Relaxed surfaces of Sc2Co3Al9 (C2/c)

Miller indices refer to the conventional cell with roughly a = 12.6 Å, b = 7.2 Å, c = 10.0 Å, beta = 114.7°. A slab's termination, or an adsorbate's site, needn't be the most stable one. Unless it was free, the lattice is the bulk crystal's, which may come from another functional.

A (001) slab (36 Al, 12 Co and 8 Sc atoms), relaxed in r2SCAN with the first 28 atoms held:
56
Lattice="7.2248 0 0 -3.6124 6.2955 0 0 0 31.3617" pbc="T T F"
Al 3.051 1.05 11.959
Al -0.619 3.166 11.984
Al 2.987 5.228 12.178
Co 5.363 1.083 12.624
Co 1.806 3.148 12.619
Co -1.75 5.213 12.613
Al 0.625 1.067 13.059
Al 4.232 3.129 13.253
Al 0.561 5.245 13.278
Al 5.848 0.349 14.853
Sc 3.011 1.094 14.869
Sc -0.601 3.115 14.877
Al 2.236 3.861 14.894
Al -2.587 5.253 14.873
Al 0.619 1.08 16.493
Al 0.561 5.26 16.468
Al 4.238 3.142 16.687
Co 5.419 1.062 17.128
Co 1.75 3.127 17.122
Co -1.75 5.292 17.133
Al 2.987 5.277 17.568
Al 2.993 1.043 17.762
Al -0.561 3.159 17.787
Sc 0.601 1.029 19.386
Al 4.989 1.775 19.403
Al 2.587 3.167 19.382
Al -2.236 4.558 19.362
Sc 0.601 5.304 19.378
Al 4.209 3.131 7.45
Al 0.586 5.24 7.451
Al 0.611 1.059 7.84
Co 5.371 1.044 8.195
Co 1.832 3.191 8.211
Co -1.783 5.201 8.207
Al 2.996 5.226 8.518
Al 3.048 1.04 8.603
Al -0.629 3.168 8.579
Sc 4.183 3.182 10.345
Sc 0.622 5.213 10.346
Al 6.2 1.032 10.375
Al 1.384 2.419 10.361
Al -2.229 5.939 10.378
Al -0.547 3.176 20.96
Al 2.987 5.302 20.987
Al 2.982 1.034 21.205
Co 5.491 1.045 21.615
Co 1.749 3.219 21.631
Co -1.813 5.255 21.646
Al 4.223 3.169 21.972
Al 0.586 1.081 22.284
Al 0.616 5.266 22.277
Al 4.599 1.102 23.888
Al 2.259 2.45 23.894
Sc -0.676 3.226 23.858
Sc 3.094 5.211 23.863
Al -1.362 6.036 23.997

A (100) slab (36 Al, 12 Co and 8 Sc atoms), relaxed in r2SCAN:
56
Lattice="7.2248 0 0 0 9.9363 0 0 0 26.3274" pbc="T T F"
Al 1.078 7.335 7.515
Al 3.108 0.948 8.188
Al 4.155 5.903 8.182
Co 1.902 5.448 8.54
Co 5.355 0.38 8.6
Al 6.736 5.035 8.564
Al 5.797 8.027 8.623
Al 1.525 3.154 8.72
Al 0.61 9.739 8.679
Sc 4.278 3.338 9.399
Sc 3.079 8.311 9.452
Al 6.642 1.876 9.954
Al 0.638 6.888 10.11
Co 1.786 1.301 10.246
Co 5.454 6.277 10.293
Al 4.24 0.746 10.598
Al 3.007 5.666 10.603
Sc 0.579 4.205 11.233
Sc 6.584 9.168 11.229
Al 4.996 4.519 11.925
Al 2.221 9.486 11.895
Al 2.97 2.597 12.005
Al 4.246 7.54 12.024
Co 5.48 2.206 12.163
Co 1.765 7.161 12.207
Al 0.545 1.592 12.465
Al 6.679 6.561 12.503
Al 4.644 0.17 13.157
Al 2.581 5.116 13.17
Al 0.546 8.662 13.824
Al 6.68 3.695 13.862
Co 5.46 8.062 14.121
Co 1.745 3.08 14.164
Al 4.254 2.689 14.323
Al 2.979 7.683 14.303
Al 2.228 0.768 14.403
Al 5.004 5.737 14.432
Sc 6.645 1.081 15.094
Sc 0.641 6.054 15.099
Al 2.985 4.541 15.729
Al 4.218 9.557 15.725
Co 1.771 8.946 16.034
Co 5.439 3.986 16.081
Al 6.587 8.335 16.217
Al 0.583 3.41 16.373
Sc 2.946 1.948 16.928
Sc 4.146 6.912 16.876
Al 5.7 2.133 17.607
Al 6.615 5.484 17.648
Co 1.869 4.907 17.728
Al 1.428 7.196 17.704
Al 0.488 0.252 17.763
Co 5.323 9.775 17.787
Al 4.117 4.339 18.14
Al 3.07 9.32 18.146
Al 6.147 7.888 18.812

A (111) slab (54 Al, 18 Co and 12 Sc atoms), relaxed in r2SCAN with the first 31 atoms held:
84
Lattice="7.2583 0 0 -0.0229 12.2852 0 0 0 28.6243" pbc="T T F"
Al 5.843 1.403 11.974
Al 6.628 9.649 12.05
Al 4.212 3.684 12.18
Sc 3.001 0.959 12.46
Co 1.82 4.015 12.472
Sc 0.638 7.071 12.483
Co 1.808 10.157 12.472
Al 6.686 4.346 12.763
Al 4.247 10.666 12.893
Al 5.055 6.626 12.969
Al 0.629 2.114 13.592
Al 3.025 8.435 13.684
Al 2.652 5.697 14.003
Co 5.506 8.764 13.985
Sc 6.686 11.794 14.017
Co 5.461 2.556 14.056
Al 0.585 9.201 14.44
Al 3.02 3.057 14.479
Al 2.213 11.333 14.551
Al 5.066 4.726 14.992
Al 4.283 0.717 15.065
Al 6.694 6.858 15.103
Co 1.841 1.218 15.487
Sc 0.593 4.265 15.526
Al 4.627 10.362 15.54
Co 1.774 7.295 15.558
Al 4.254 7.624 15.859
Al 6.673 1.66 15.951
Al 3.032 5.393 16.65
Al 2.225 9.433 16.574
Al 0.594 11.713 16.78
Al 3.027 1.649 7.496
Al 0.531 8.335 7.844
Co 5.316 1.998 7.941
Sc 6.903 5.501 7.944
Sc 4.311 11.438 7.952
Co 5.433 8.196 8.084
Al 0.536 2.625 8.166
Al 3.108 8.754 8.28
Al 1.426 10.902 8.353
Al 4.184 6.41 8.924
Al 6.653 0.516 9.206
Co 1.855 0.718 9.358
Sc 2.981 3.798 9.419
Co 1.782 6.817 9.4
Al 6.262 9.987 9.367
Al 4.17 1.214 9.896
Al 5.812 3.35 9.856
Al 6.598 7.342 9.994
Al 1.449 8.945 10.444
Al 0.629 4.976 10.491
Al 3.03 11.11 10.51
Al 0.966 2.335 10.906
Co 5.432 5.464 10.86
Co 5.37 11.549 10.944
Sc 4.221 8.544 10.969
Al 3.014 5.937 11.331
Al 0.603 11.889 11.302
Sc 4.321 2.769 17.146
Co 5.447 5.92 17.102
Sc 6.651 8.964 17.062
Co 5.467 12.047 17.092
Al 3.081 0.041 17.289
Al 1.52 2.402 17.538
Al 0.626 6.399 17.512
Al 4.301 10.144 18.139
Al 6.667 4.148 18.185
Sc 3.06 7.556 18.549
Al 6.425 1.383 18.584
Co 1.892 4.516 18.612
Co 1.863 10.572 18.687
Al 4.214 4.927 19.099
Al 6.722 11.023 19.108
Al 5.813 7.111 19.226
Al 1.556 0.474 19.546
Al 0.656 8.724 19.706
Al 3.076 2.67 19.837
Sc 4.362 0.122 19.935
Co 5.399 2.976 19.927
Co 5.419 9.298 19.984
Al 0.542 2.982 20.232
Al 1.141 6.086 20.191
Al 3.161 9.695 20.466
Al 6.144 4.908 20.96
